Relaxed structures from a DFT study of these cases:
- Al on Ga's site with added H near the interface of amorphous HfO2 on amorphous InGaZnO4
- Al on Ga's site near the interface of amorphous HfO2 on amorphous InGaZnO4

They can include metastable forms and reference structures, such as a clean host or a free molecule. Learned potentials proposed many of the starting structures, and made any amorphous part.

A periodic cell (AlGa19HHf40In20O160Zn20, charge +1), relaxed in r2SCAN:
261
Lattice="11 0 0 0 11 0 0 0 26.3517" pbc="T T T"
O 7.862 1.053 0.064
O 6.044 8.413 0.107
In 1.72 9.327 0.223
O 4.382 5.712 0.439
O 5.182 0.092 0.464
Ga 0.877 4.35 0.711
O 3.429 8.276 0.668
In 9.526 2.176 0.875
O 10.393 5.618 0.9
Zn 5.23 2.027 0.977
O 0.207 7.979 1.12
O 7.634 9.779 1.538
Zn 6.987 7.526 1.584
O 7.191 5.452 1.667
In 4.835 9.571 1.814
In 1.887 1.053 1.892
In 9.7 9.563 1.857
O 0.743 10.306 1.851
O 0.76 2.853 1.979
O 1.847 5.369 1.993
Zn 7.261 0.602 2.058
O 3.662 2.165 2.19
Ga 8.998 5.525 2.235
In 3.632 6.613 2.19
O 8.786 7.464 2.321
O 6.599 2.427 2.364
Ga 0.648 6.775 2.465
O 9.224 3.68 2.629
O 9.238 0.897 2.66
Zn 6.167 4.229 2.798
O 5.358 7.749 2.776
O 3.204 10.46 2.833
Zn 2.946 3.787 2.88
O 1.986 7.827 3.136
O 5.853 10.857 3.397
O 4.524 4.881 3.463
Ga 1.619 9.621 3.562
Zn 4.25 0.958 3.697
O 10.467 5.939 3.65
Zn 8.137 2.464 3.809
In 0.102 3.851 3.776
O 10.325 9.303 3.932
O 1.218 0.634 4.085
O 7.68 5.958 4.53
In 9.125 7.602 4.52
In 10.19 0.389 4.587
O 1.996 3.981 4.585
In 5.8 7.122 4.714
Ga 6.844 10.35 4.83
O 3.688 6.789 4.952
O 7.274 8.616 5.003
O 6.835 3.207 5.089
O 8.183 0.626 5.243
O 10.207 2.654 5.198
O 3.76 1.746 5.39
O 2.062 9.434 5.425
In 3.658 4.769 5.537
Ga 7.299 4.777 5.892
In 2.016 0.658 6.052
Zn 5.458 2.144 6.064
Ga 2.994 7.996 6.095
O 5.98 0.071 6.321
O 5.658 5.551 6.328
O 9.921 7.522 6.478
O 10.966 10.75 6.506
O 4.74 8.444 6.728
Zn 0.394 8.805 6.73
Ga 10.657 3.084 6.931
Ga 7.745 0.965 7.067
O 8.359 4.89 7.409
O 1.831 7.446 7.393
Ga 4.858 10.134 7.42
O 0.089 4.784 7.484
O 1.019 1.944 7.584
O 3.295 4.456 7.577
Ga 9.769 6.112 7.598
O 6.472 2.212 7.734
O 9.217 2.162 7.744
Zn 5.635 6.967 7.674
O 3.127 10.73 7.657
Zn 1.774 5.629 8.114
O 8.426 10.616 8.128
In 10.397 0.414 8.435
O 7.224 7.288 8.694
In 7.867 3.404 8.928
O 0.553 9.526 8.854
Zn 2.049 2.318 9.124
Ga 4.426 4.404 9.09
O 5.619 10.346 9.059
O 4.589 6.329 9.195
Ga 2.343 10.032 9.161
In 7.47 9.226 9.289
O 10.206 6.738 9.359
Zn 5.539 1.329 9.457
O 3.983 2.635 9.507
O 6.186 4.427 9.944
O 2.221 5.576 10.121
Ga 10.726 8.413 10.067
O 3.42 8.84 10.104
O 2.147 0.45 10.271
O 7.217 1.891 10.302
O 10.146 0.919 10.417
Ga 3.342 6.995 10.437
In 6.403 6.551 10.547
O 9.048 3.963 10.592
O 9.161 9.136 10.681
Ga 9.637 5.689 10.789
O 1.381 2.799 10.891
H 1.836 8.741 11.075
O 6.385 8.74 11.084
Ga 4.838 9.823 11.125
O 5.018 0.647 11.314
O 1.168 8.053 11.256
In 8.387 0.587 11.393
In 3.373 1.866 11.548
Zn 0.676 0.585 11.601
Ga 1.687 4.455 11.608
O 8.207 6.452 11.64
Zn 6.769 3.245 11.715
O 4.602 6.704 11.841
O 10.988 5.25 11.934
O 3.499 3.967 12.032
In 9.848 3.234 12.467
In 8.548 8.444 12.653
O 0.307 9.963 12.685
O 4.12 9.372 12.781
O 7.96 2.131 12.901
Ga 4.491 5.194 12.868
O 6.194 4.477 13.104
O 8.027 10.483 13.071
O 10.803 1.58 13.182
Al 0.915 8.372 13.183
O 2.631 1.037 13.302
O 10.357 7.529 13.442
O 1.903 6.809 13.472
Zn 5.451 8.238 13.479
O 1.217 3.943 13.565
Zn 7.73 5.753 13.713
O 7.135 7.573 13.84
O 9.376 4.608 13.988
Zn 10.29 10.783 14.02
Hf 0.215 5.711 14.149
Zn 3.244 10.345 14.165
Hf 1.447 2.156 14.474
Hf 7.421 0.975 14.656
O 4.237 5.539 14.671
O 1.761 8.891 14.768
O 5.655 2.272 15.076
Hf 2.944 7.158 15.266
O 4.66 8.237 15.315
Hf 5.624 4.246 15.42
O 8.98 10.911 15.426
O 0.685 0.369 15.548
O 8.433 2.373 15.736
O 7.312 5.186 15.655
O 6.083 10.838 15.729
O 2.897 2.659 15.836
O 1.637 5.651 15.832
O 0.086 2.846 15.899
O 10.184 6.025 15.919
O 3.341 10.752 16.053
Hf 9.164 4.285 16.208
Hf 4.518 1.275 16.53
Hf 10.017 1.206 16.605
Hf 1.266 9.757 16.742
Hf 5.808 9.046 16.774
O 7.492 8.07 16.926
O 2.369 7.864 17.134
O 10.776 8.271 17.143
O 5.345 4.292 17.341
Hf 1.759 3.379 17.477
Hf 0.579 6.425 17.46
O 10.866 4.347 17.66
O 10.469 10.622 17.831
O 5.061 7.411 17.902
O 5.838 1.48 18.039
O 8.28 4.644 17.964
Hf 9.015 8.773 18.145
Hf 6.725 6.128 18.169
O 9.311 2.007 18.317
O 3.453 2.292 18.263
O 2.247 10.271 18.353
O 5.088 9.929 18.52
O 1.008 1.972 18.607
O 2.097 5.161 18.556
O 7.945 10.425 18.571
Hf 3.525 8.506 19.015
Hf 5.196 3.221 19.159
O 8.095 7.205 19.204
Hf 9.81 3.807 19.319
O 10.569 6.136 19.323
Hf 9.644 0.44 19.654
Hf 2.539 0.853 19.677
O 5.82 5.302 19.706
O 1.644 7.782 19.685
Hf 6.293 0.259 19.753
O 9.961 8.941 19.98
O 6.825 2.51 20.162
O 4.54 1.282 20.368
Hf 1.373 5.778 20.383
O 0.493 0.186 20.608
O 8.614 4.802 20.551
O 2.977 9.935 20.614
O 0.418 4.038 20.716
O 4.247 7.603 20.656
O 9.669 2.225 20.773
O 4.144 3.838 20.791
O 8.089 0.188 20.936
Hf 9.248 6.714 20.919
Hf 0.778 9.136 21.043
O 2.253 2.006 21.375
O 5.968 9.93 21.441
Hf 4.663 5.726 21.593
Hf 7.518 3.541 21.735
O 0.154 7.032 21.754
Hf 0.366 2.243 21.874
O 7.882 7.84 21.858
O 2.54 5.939 21.991
Hf 4.108 2.339 22.318
O 6.505 5.208 22.286
Hf 4.165 9.229 22.25
Hf 7.88 9.788 22.398
O 2.066 8.695 22.602
O 10.058 9.56 22.568
O 4.014 0.229 22.835
O 6.144 2.421 22.873
O 8.957 5.67 22.872
O 5.077 7.393 23.09
O 4.142 4.294 23.211
O 8.691 2.912 23.263
O 0.598 0.821 23.45
O 0.395 3.406 23.517
Hf 1.523 6.969 23.456
Hf 7.242 6.73 23.557
O 8.504 0.125 24.017
O 7.248 8.765 24.121
O 3.248 2.123 24.291
Hf 9.685 4.425 24.343
Hf 10.386 10.425 24.37
O 3.945 9.27 24.509
O 6.11 0.304 24.559
Hf 7.291 1.998 24.578
O 0.088 6.025 24.605
O 2.945 6.344 24.708
Hf 4.113 0.245 24.86
O 5.881 5.842 24.878
O 0.601 8.633 24.881
Hf 1.194 2.072 24.998
Hf 4.003 4.353 25.177
O 8.474 6.345 25.279
Hf 4.572 7.425 25.309
O 8.246 3.594 25.628
O 5.569 3.061 25.714
Hf 7.262 10.028 25.788
O 10.782 0.818 25.921
O 10.745 3.36 25.921
Hf 10.147 7.279 25.867
O 9.293 9.256 25.906
O 2.263 3.691 26.011
O 2.372 0.391 26.111
Zn 6.887 4.863 26.211

A periodic cell (AlGa19HHf40In20O160Zn20, charge +1), relaxed in r2SCAN:
261
Lattice="11 0 0 0 11 0 0 0 26.3517" pbc="T T T"
O 7.88 1.047 0.054
O 6.06 8.4 0.101
In 1.733 9.319 0.226
O 4.389 5.706 0.428
O 5.191 0.087 0.459
Ga 0.885 4.338 0.714
O 3.446 8.268 0.66
In 9.542 2.163 0.881
O 10.395 5.601 0.881
Zn 5.243 2.025 0.986
O 0.22 7.966 1.117
O 7.64 9.777 1.528
Zn 6.987 7.503 1.587
O 7.193 5.431 1.675
In 4.854 9.566 1.813
O 0.758 10.297 1.847
In 1.898 1.045 1.899
In 9.708 9.56 1.852
O 0.764 2.842 1.98
O 1.854 5.362 1.993
Zn 7.275 0.597 2.062
O 3.671 2.162 2.194
Ga 9.008 5.512 2.221
In 3.647 6.601 2.189
O 8.792 7.454 2.305
O 6.622 2.423 2.36
Ga 0.663 6.773 2.471
O 9.263 0.867 2.64
O 9.234 3.667 2.634
O 5.365 7.744 2.781
O 3.219 10.45 2.827
Zn 2.967 3.781 2.905
Zn 6.189 4.218 2.863
O 2.002 7.824 3.133
O 5.861 10.857 3.397
O 4.526 4.892 3.477
O 10.47 5.933 3.639
Ga 1.64 9.616 3.569
Zn 4.253 0.947 3.702
Zn 8.15 2.454 3.83
In 0.115 3.849 3.78
O 10.334 9.29 3.921
O 1.24 0.613 4.09
O 7.667 5.976 4.536
In 9.123 7.601 4.51
In 10.202 0.379 4.573
O 2.005 3.991 4.596
In 5.793 7.154 4.742
Ga 6.843 10.364 4.842
O 3.686 6.808 4.982
O 7.285 8.634 4.995
O 6.805 3.244 5.057
O 8.181 0.659 5.222
O 10.212 2.632 5.184
O 3.756 1.737 5.389
O 2.089 9.431 5.439
In 3.652 4.792 5.572
Ga 7.275 4.798 5.894
In 2.043 0.617 6.073
Zn 5.449 2.155 6.059
Ga 3.016 8.009 6.146
O 5.986 0.08 6.337
O 5.645 5.575 6.345
O 9.929 7.516 6.466
O 10.979 10.727 6.474
O 4.764 8.468 6.749
Zn 0.407 8.79 6.741
Ga 10.648 3.05 6.925
Ga 7.74 0.973 7.065
O 0.093 4.758 7.429
O 8.351 4.899 7.4
O 1.826 7.433 7.414
Ga 4.894 10.141 7.49
O 1.011 1.914 7.594
O 3.269 4.467 7.612
Ga 9.787 6.092 7.568
O 6.469 2.236 7.716
O 9.198 2.162 7.743
Zn 5.58 6.961 7.728
O 3.165 10.755 7.719
O 8.455 10.577 8.044
Zn 1.747 5.618 8.109
In 10.402 0.37 8.386
O 7.213 7.271 8.707
O 0.618 9.536 8.841
In 7.822 3.457 8.912
Zn 2.112 2.331 9.075
O 5.755 10.404 9.08
Ga 4.232 4.549 9.26
O 4.518 6.452 9.269
O 10.295 6.665 9.32
In 7.606 9.186 9.27
Ga 2.384 10.027 9.257
Zn 5.511 1.394 9.428
O 3.971 2.692 9.584
O 6.11 4.484 10.006
O 3.636 8.914 10.004
O 2.395 5.432 10.143
Ga 10.947 8.31 10.065
O 2.166 0.506 10.28
O 10.011 0.888 10.334
O 7.166 1.982 10.287
O 9.035 3.956 10.588
In 6.334 6.593 10.555
Ga 3.155 7.158 10.56
O 9.337 9.01 10.628
Ga 9.63 5.688 10.754
O 1.345 2.81 10.858
O 6.529 8.79 11.111
Ga 4.945 9.853 11.071
O 1.399 7.95 11.165
O 5.091 0.68 11.335
In 8.265 0.651 11.358
Zn 0.593 0.962 11.37
In 3.401 1.825 11.582
Ga 1.675 4.432 11.645
O 8.184 6.414 11.618
Zn 6.714 3.336 11.692
O 10.979 5.258 11.92
O 4.552 6.743 11.895
O 3.448 3.892 12.191
In 9.784 3.274 12.502
In 8.57 8.395 12.533
O 4.236 9.416 12.749
O 0.608 10.044 12.677
O 7.883 2.143 12.905
Ga 4.444 5.211 12.889
Al 1.121 8.277 12.992
O 8.283 10.479 13.023
H 1.363 10.6 12.977
O 10.759 1.567 13.111
O 6.168 4.515 13.139
O 2.562 0.933 13.294
O 10.481 7.611 13.343
O 1.991 6.699 13.429
Zn 5.492 8.208 13.452
O 1.112 3.911 13.579
Zn 7.704 5.785 13.731
O 7.203 7.621 13.844
Zn 10.185 10.778 13.89
O 9.349 4.65 13.995
Hf 0.209 5.754 14.127
Zn 3.429 10.293 14.206
Hf 1.419 2.126 14.474
Hf 7.395 1.018 14.669
O 4.249 5.536 14.711
O 1.861 8.843 14.668
O 5.634 2.275 15.084
Hf 2.977 7.147 15.26
O 4.688 8.254 15.292
Hf 5.643 4.253 15.423
O 8.92 10.916 15.422
O 0.625 0.314 15.455
O 8.403 2.399 15.727
O 7.314 5.224 15.692
O 6.047 10.84 15.699
O 2.865 2.633 15.816
O 1.623 5.669 15.807
O 0.069 2.798 15.898
O 10.179 6.048 15.9
O 3.309 10.76 16.052
Hf 9.177 4.299 16.209
Hf 4.513 1.275 16.542
Hf 9.988 1.169 16.581
Hf 1.297 9.755 16.691
Hf 5.839 9.04 16.767
O 7.516 8.055 16.916
O 2.387 7.873 17.11
O 10.8 8.278 17.112
O 5.342 4.278 17.34
Hf 0.591 6.433 17.445
Hf 1.76 3.373 17.472
O 10.873 4.35 17.63
O 10.493 10.623 17.805
O 5.08 7.412 17.879
O 5.855 1.48 18.026
O 8.296 4.63 17.964
Hf 9.037 8.766 18.129
O 3.46 2.281 18.244
Hf 6.747 6.122 18.15
O 9.319 1.99 18.3
O 2.233 10.278 18.329
O 2.105 5.157 18.535
O 5.093 9.934 18.494
O 7.955 10.413 18.542
O 1.014 2.003 18.639
Hf 3.536 8.509 19.001
Hf 5.211 3.218 19.158
O 8.117 7.196 19.194
Hf 9.835 3.782 19.306
O 10.583 6.135 19.305
Hf 9.671 0.422 19.643
Hf 6.312 0.257 19.744
Hf 2.549 0.846 19.676
O 5.837 5.297 19.69
O 1.656 7.778 19.663
O 9.979 8.972 19.954
O 6.838 2.501 20.161
O 4.552 1.277 20.354
Hf 1.387 5.777 20.37
O 8.633 4.776 20.532
O 0.521 0.179 20.599
O 4.26 7.599 20.635
O 2.995 9.93 20.593
O 0.428 4.042 20.711
O 9.695 2.207 20.759
O 4.154 3.835 20.781
O 8.107 0.174 20.915
Hf 9.258 6.683 20.912
Hf 0.79 9.13 21.03
O 2.269 2.003 21.372
O 5.984 9.924 21.424
Hf 4.676 5.725 21.583
Hf 7.535 3.536 21.736
O 0.163 7.029 21.735
O 7.909 7.828 21.849
Hf 0.383 2.242 21.874
O 2.551 5.939 21.977
Hf 4.181 9.225 22.242
Hf 4.123 2.335 22.315
O 6.517 5.203 22.273
Hf 7.901 9.778 22.386
O 2.082 8.691 22.585
O 10.078 9.555 22.553
O 4.029 0.222 22.826
O 6.158 2.417 22.868
O 8.964 5.644 22.854
O 5.09 7.385 23.073
O 4.154 4.29 23.201
O 8.71 2.898 23.257
O 0.612 0.815 23.442
Hf 1.535 6.967 23.449
O 0.41 3.401 23.515
Hf 7.255 6.721 23.552
O 8.518 0.113 24.003
O 7.258 8.758 24.106
O 3.264 2.118 24.285
Hf 9.694 4.42 24.346
Hf 10.401 10.416 24.364
O 3.964 9.262 24.496
O 6.123 0.3 24.556
Hf 7.309 1.99 24.576
O 0.099 6.021 24.59
O 2.956 6.34 24.695
Hf 4.126 0.237 24.857
O 5.896 5.837 24.872
O 0.617 8.626 24.874
Hf 1.205 2.061 24.997
Hf 4.008 4.345 25.17
O 8.492 6.34 25.258
Hf 4.586 7.418 25.305
O 8.248 3.596 25.617
O 5.576 3.059 25.716
Hf 7.274 10.02 25.782
O 10.795 0.804 25.91
O 10.753 3.343 25.918
Hf 10.16 7.271 25.862
O 9.305 9.247 25.896
O 2.269 3.685 26.004
O 2.385 0.386 26.104
Zn 6.867 4.835 26.226

A periodic cell (AlGa19HHf40In20O160Zn20, charge +1), relaxed in r2SCAN:
261
Lattice="11 0 0 0 11 0 0 0 26.3517" pbc="T T T"
O 7.835 1.047 0.071
O 6.011 8.404 0.12
In 1.704 9.321 0.225
O 4.346 5.71 0.443
O 5.162 0.084 0.461
Ga 0.837 4.347 0.724
O 3.405 8.267 0.676
In 9.49 2.177 0.888
O 10.345 5.597 0.883
Zn 5.208 2.02 0.997
O 0.2 7.961 1.122
O 7.599 9.772 1.548
Zn 6.959 7.51 1.593
O 7.155 5.438 1.692
In 4.819 9.561 1.817
O 0.724 10.296 1.844
In 1.859 1.044 1.899
In 9.675 9.572 1.852
O 0.735 2.848 1.988
O 1.815 5.368 1.995
Zn 7.239 0.593 2.068
O 3.637 2.146 2.194
Ga 8.969 5.511 2.235
In 3.613 6.6 2.212
O 6.603 2.42 2.346
O 8.772 7.458 2.292
Ga 0.632 6.776 2.479
O 9.236 0.863 2.639
O 9.203 3.665 2.647
O 5.337 7.742 2.785
O 3.186 10.439 2.828
Zn 2.913 3.772 2.869
Zn 6.164 4.203 2.864
O 1.969 7.822 3.147
O 4.489 4.859 3.446
O 5.825 10.856 3.397
O 10.44 5.932 3.643
Ga 1.602 9.613 3.567
Zn 4.21 0.936 3.707
Zn 8.123 2.435 3.826
In 0.083 3.849 3.791
O 10.319 9.29 3.919
O 1.226 0.598 4.092
O 7.663 5.965 4.511
In 9.105 7.603 4.496
In 10.186 0.381 4.572
O 1.978 3.965 4.578
In 5.778 7.151 4.733
Ga 6.825 10.358 4.825
O 3.66 6.771 4.944
O 6.765 3.223 5.033
O 7.274 8.629 4.989
O 8.164 0.648 5.217
O 10.195 2.604 5.181
O 3.736 1.714 5.401
O 2.042 9.397 5.446
In 3.657 4.744 5.52
Ga 7.264 4.774 5.857
In 2.022 0.6 6.083
Zn 5.431 2.126 6.072
Ga 2.985 7.962 6.114
O 5.976 0.061 6.324
O 5.639 5.558 6.289
O 9.928 7.503 6.445
O 10.949 10.746 6.472
O 4.742 8.439 6.69
Zn 0.394 8.797 6.679
Ga 10.655 3.001 6.918
Ga 7.752 0.949 7.063
O 0.109 4.723 7.331
O 8.351 4.843 7.35
O 1.829 7.383 7.413
Ga 4.879 10.106 7.447
O 3.304 4.39 7.544
Ga 9.785 6.03 7.483
O 1.015 1.883 7.622
O 6.48 2.203 7.708
Zn 5.568 6.934 7.667
O 3.152 10.702 7.707
O 9.216 2.131 7.765
Zn 1.774 5.532 8.02
O 8.47 10.584 8.076
In 10.421 0.366 8.432
O 7.192 7.232 8.645
O 0.631 9.515 8.759
In 7.822 3.426 8.901
O 5.744 10.336 9.032
Zn 2.063 2.187 9.17
Ga 4.239 4.439 9.204
O 4.527 6.362 9.179
O 10.237 6.559 9.237
In 7.568 9.147 9.205
Ga 2.407 9.937 9.238
Zn 5.537 1.314 9.425
O 3.964 2.589 9.548
Ga 10.866 8.223 9.827
O 6.122 4.409 9.96
O 2.418 5.313 10.043
O 3.649 8.838 10.028
O 2.221 0.374 10.329
O 7.212 1.901 10.271
O 10.186 0.794 10.443
Ga 3.186 7.046 10.418
In 6.329 6.526 10.49
O 9.324 8.957 10.518
O 9.101 3.862 10.554
Ga 9.666 5.6 10.73
O 1.364 2.665 10.949
O 1.326 7.793 10.899
O 6.555 8.729 11.077
Ga 4.954 9.765 11.121
O 5.122 0.594 11.307
In 8.353 0.584 11.323
O 8.181 6.321 11.526
Zn 0.734 0.465 11.585
In 3.457 1.774 11.586
Ga 1.745 4.332 11.572
Zn 6.813 3.246 11.694
O 0.071 5.19 11.844
O 4.529 6.69 11.792
O 3.528 3.873 12.091
In 9.992 3.132 12.404
In 8.506 8.345 12.427
Al 0.892 8.098 12.583
Ga 4.493 5.193 12.825
O 4.327 9.375 12.832
O 0.693 9.825 12.815
O 8.056 2.089 12.862
O 8.393 10.415 13.001
O 6.185 4.438 13.087
O 10.95 1.464 13.184
O 10.363 7.424 13.151
O 2.885 1.043 13.45
O 1.239 3.916 13.543
O 1.901 6.949 13.508
Zn 7.792 5.668 13.584
Zn 5.569 8.198 13.582
O 7.239 7.488 13.776
O 9.436 4.544 13.907
Zn 10.302 10.64 13.852
Hf 0.234 5.677 14.09
H 1.542 9.51 14.214
Zn 3.721 10.453 14.265
Hf 1.531 2.11 14.474
O 4.233 5.562 14.633
Hf 7.629 0.97 14.668
O 1.996 9.116 15.003
O 5.803 2.257 15.135
Hf 2.953 7.168 15.292
O 4.683 8.198 15.35
O 9.268 0.005 15.402
Hf 5.645 4.258 15.36
O 6.527 10.587 15.497
O 7.33 5.181 15.556
O 0.912 0.416 15.713
O 8.566 2.392 15.791
O 2.957 2.756 15.838
O 1.638 5.643 15.805
O 10.191 6.052 15.816
O 0.211 2.904 15.865
O 4.01 10.756 16.146
Hf 9.133 4.336 16.169
Hf 4.545 1.544 16.623
Hf 10.198 1.294 16.672
Hf 5.718 9.224 16.766
Hf 1.114 9.724 16.89
O 7.367 8.099 17.012
O 2.252 7.841 17.145
O 10.645 8.25 17.174
O 5.342 4.254 17.29
Hf 1.751 3.444 17.437
Hf 0.52 6.424 17.427
O 10.81 4.366 17.63
O 8.239 4.741 17.915
O 4.945 7.453 17.903
O 10.437 10.626 17.899
O 5.851 1.51 18.089
Hf 6.654 6.237 18.154
Hf 8.911 8.799 18.194
O 9.303 2.038 18.35
O 3.438 2.405 18.312
O 2.316 10.309 18.287
O 0.996 1.93 18.436
O 2.034 5.219 18.54
O 7.905 10.479 18.63
O 5.111 9.917 18.653
Hf 3.506 8.521 19.036
Hf 5.205 3.306 19.21
Hf 9.741 3.866 19.308
O 10.514 6.159 19.308
O 8.007 7.246 19.256
Hf 9.561 0.496 19.688
Hf 2.508 0.883 19.681
O 5.73 5.37 19.677
O 1.595 7.841 19.709
Hf 6.241 0.266 19.825
O 9.899 8.917 20.017
O 6.807 2.588 20.215
O 4.506 1.317 20.388
Hf 1.317 5.825 20.374
O 8.536 4.851 20.517
O 0.442 0.231 20.581
O 2.911 9.994 20.627
O 0.385 4.054 20.664
O 4.198 7.65 20.695
O 9.604 2.292 20.811
O 4.112 3.873 20.812
Hf 9.203 6.743 20.923
O 8.041 0.224 21
Hf 0.713 9.177 21.076
O 2.211 2.044 21.359
O 5.933 9.943 21.503
Hf 4.613 5.759 21.612
Hf 7.537 3.588 21.793
O 0.103 7.033 21.766
Hf 0.324 2.29 21.886
O 7.864 7.847 21.905
O 2.489 5.956 21.985
Hf 4.08 2.369 22.331
O 6.453 5.235 22.28
Hf 4.107 9.253 22.275
Hf 7.84 9.799 22.442
O 2.018 8.71 22.612
O 10.042 9.581 22.575
O 3.968 0.255 22.846
O 6.117 2.462 22.895
O 8.887 5.595 22.861
O 5.032 7.406 23.113
O 4.095 4.319 23.221
O 8.675 2.892 23.326
O 0.558 0.844 23.445
O 0.371 3.438 23.522
Hf 1.48 6.976 23.464
Hf 7.201 6.724 23.576
O 8.476 0.108 24.045
O 7.21 8.758 24.149
O 3.22 2.147 24.301
Hf 9.638 4.438 24.392
Hf 10.363 10.435 24.39
O 3.905 9.286 24.52
O 6.082 0.307 24.555
Hf 7.251 2.008 24.607
O 0.043 6.038 24.605
O 2.901 6.353 24.715
Hf 4.085 0.262 24.871
O 5.846 5.839 24.891
O 0.567 8.638 24.89
Hf 1.162 2.078 25.001
Hf 3.958 4.355 25.188
O 8.453 6.338 25.265
Hf 4.536 7.427 25.32
O 5.527 3.06 25.729
O 8.2 3.603 25.675
Hf 7.225 10.03 25.803
O 10.759 0.816 25.926
O 10.711 3.345 25.927
Hf 10.114 7.285 25.884
O 9.266 9.258 25.924
O 2.221 3.697 26.02
O 2.344 0.4 26.111
Zn 6.806 4.842 26.251
